Relaxed point defects in Y2S3O12 (R-3c)

Each is one defect in a periodic cell, named by the atoms that it adds and removes. Nearby atoms may have rearranged, and its site needn't be the most stable one. Unless it was free, the lattice is the bulk crystal's, which may come from another functional.

One interstitial O atom (O49S12Y8), relaxed in r2SCAN with the lattice free:
69
Lattice="-4.5959 -8.0765 -0.052 -9.1904 -0.001 -0.0312 18.3272 10.6923 -15.2746" pbc="T T T"
O 10.509 3.222 -15.106
Y 13.672 7.866 -14.759
O 9.959 7.105 -14.623
O 7.231 5.399 -14.534
S 10.622 2.721 -13.751
O 9.862 9.239 -13.552
S 10.41 7.873 -13.453
O 14.829 9.415 -13.505
O 5.625 4.093 -13.364
O 5.434 6.484 -13.362
O 11.883 7.93 -13.435
S 6.376 5.356 -13.34
O 9.704 4.897 -13.249
O 11.887 3.043 -13.124
O 9.465 3.479 -12.931
O 9.946 7.28 -12.186
O 7.163 5.447 -12.1
Y 4.647 2.631 -12.045
Y 9.163 5.449 -11.111
O 6.508 2.411 -10.879
O 3.548 1.174 -10.777
O 4.115 4.343 -10.714
O 1.888 4.986 -10.088
O 8.178 3.817 -9.852
O 3.901 -1.003 -9.778
S 3.293 0.326 -9.596
S 7.274 2.677 -9.643
S 3.294 4.933 -9.642
O 1.838 0.179 -9.441
O 3.772 6.296 -9.364
O 8.063 1.474 -9.335
O 6.342 2.966 -8.537
O 3.874 0.96 -8.403
O 3.393 4.102 -8.429
Y -0.008 -0.063 -8.224
Y 4.581 2.673 -7.125
O 1.136 -1.521 -6.958
O -1.742 -0.284 -6.851
O 0.715 1.619 -6.923
O 0.726 -3.685 -5.982
O -3.446 1.176 -5.981
O 2.739 2.422 -5.89
S 1.294 -2.346 -5.747
S -2.651 -0.035 -5.719
S 1.285 2.244 -5.716
O -3.546 -1.195 -5.575
O 0.652 3.56 -5.514
O 2.727 -2.472 -5.438
O 0.588 -1.721 -4.618
O -1.875 0.16 -4.484
O 1.041 1.383 -4.548
Y -4.562 -2.744 -4.337
O -2.657 -3.051 -3.179
Y -0.032 -0.088 -3.215
O -5.618 -4.161 -2.954
O -5.141 -1.023 -2.967
O -5.333 -6.402 -2.102
O -7.316 -0.379 -2.149
O -1.107 -1.629 -2
S -5.964 -5.095 -1.869
S -1.909 -2.865 -1.919
O -7.422 -5.242 -1.792
S -5.875 -0.405 -1.847
O -1.033 -4.017 -1.689
O -5.4 0.963 -1.613
O -2.875 -2.726 -0.807
O -5.46 -4.558 -0.585
O -5.671 -1.217 -0.627
Y -9.135 -5.472 -0.332
